Relaxed surfaces of La2ZnO2 (I4/mmm)

Miller indices refer to the conventional cell with roughly a = 4.2 Å, c = 12.9 Å. A slab's termination, or an adsorbate's site, needn't be the most stable one. Unless it was free, the lattice is the bulk crystal's, which may come from another functional.

A (001) slab (4 La, 4 O and 2 Zn atoms), relaxed in r2SCAN with the first 4 atoms held:
10
Lattice="4.1507 0 0 0 4.1507 0 0 0 26.3645" pbc="T T F"
O 2.075 0 11
O 0 2.075 11
La 0 0 12.184
Zn 2.075 2.075 14.18
Zn 0 0 7.911
La 2.075 2.075 9.848
La 0 0 16.105
O 2.075 0 17.427
O 0 2.075 17.427
La 2.075 2.075 18.433

A (001) slab (8 La, 8 O and 4 Zn atoms), relaxed in r2SCAN:
20
Lattice="4.1507 0 0 0 8.3013 0 0 0 28.3602" pbc="T T F"
Zn 0 0 7.894
La 2.075 2.012 9.847
La 2.075 6.289 9.847
O 2.075 4.151 10.815
O 0 2.061 10.937
O 0 6.24 10.937
O 2.075 0 11.005
La 0 4.151 12.142
La 0 0 12.232
Zn 2.075 2.164 14.18
Zn 2.075 6.137 14.18
La 0 0 16.129
La 0 4.151 16.218
O 2.075 0 17.355
O 0 2.061 17.423
O 0 6.24 17.423
O 2.075 4.151 17.545
La 2.075 2.012 18.513
La 2.075 6.289 18.513
Zn 0 0 20.466

A (103) slab (10 La, 10 O and 5 Zn atoms), relaxed in r2SCAN:
25
Lattice="4.1507 0 0 -2.0753 8.9002 0 0 0 28.9873" pbc="T T F"
O 2.075 2.147 7.898
La 0 8.768 8.539
La 0 2.96 8.567
Zn 2.075 5.818 8.838
O 0 0.709 9.251
O 0 8.285 10.791
Zn 2.075 3.166 11.342
La 0 5.948 11.453
La 0 0.209 11.63
O 2.075 6.828 12.297
O 0 5.356 13.758
La 0 3.07 14.398
Zn 2.075 0.19 14.494
La 2.075 6.209 14.589
O 2.075 3.923 15.229
O 0 2.451 16.691
La 0 0.17 17.357
La 2.075 3.331 17.535
Zn 0 6.113 17.646
O 2.075 0.994 18.196
O 2.075 8.57 19.737
Zn 0 3.462 20.149
La 2.075 0.512 20.448
La 2.075 6.32 20.421
O 0 7.133 21.089

A (105) slab (24 La, 24 O and 12 Zn atoms), relaxed in r2SCAN:
60
Lattice="4.1507 0 0 0 24.3414 0 0 0 28.6542" pbc="T T F"
La 0 15.126 8.339
O 2.075 5.064 8.441
O 0 17.418 8.393
Zn 0 22.634 8.446
La 2.075 2.756 8.537
O 2.075 15.576 9.194
O 0 3.285 9.342
La 0 5.686 9.34
La 2.075 18.009 9.286
Zn 2.075 8.362 10.223
O 0 13.674 10.156
Zn 0 20.796 10.2
O 2.075 1.619 10.53
La 0 11.26 10.542
La 2.075 23.563 10.805
La 2.075 14.346 11.317
O 2.075 11.963 11.414
La 0 2.292 11.607
O 0 24.304 11.812
Zn 0 17.197 11.867
Zn 2.075 5.138 11.97
O 0 10.298 12.64
La 0 7.868 12.78
La 2.075 20.158 12.801
O 2.075 22.564 12.934
La 2.075 10.918 13.63
O 2.075 8.553 13.79
O 0 20.743 13.889
La 0 23.13 13.895
Zn 0 13.67 14.104
Zn 2.075 1.61 14.55
La 2.075 16.49 14.759
O 2.075 18.877 14.765
O 0 6.726 14.864
La 0 4.361 15.024
O 0 17.057 15.721
La 2.075 7.411 15.874
La 0 19.463 15.853
O 2.075 4.981 16.014
Zn 0 10.141 16.684
O 2.075 15.316 16.843
Zn 2.075 22.424 16.787
La 2.075 12.987 17.047
O 0 3.316 17.24
La 0 0.933 17.337
La 0 16.057 17.849
La 2.075 4.019 18.112
O 0 13.661 18.124
Zn 0 6.917 18.431
O 2.075 1.605 18.498
Zn 2.075 18.825 18.454
La 2.075 9.593 19.314
O 2.075 11.994 19.313
La 0 21.611 19.368
O 0 24.044 19.46
La 0 12.524 20.117
O 0 10.215 20.213
Zn 2.075 16.986 20.208
La 2.075 0.153 20.316
O 2.075 22.202 20.261
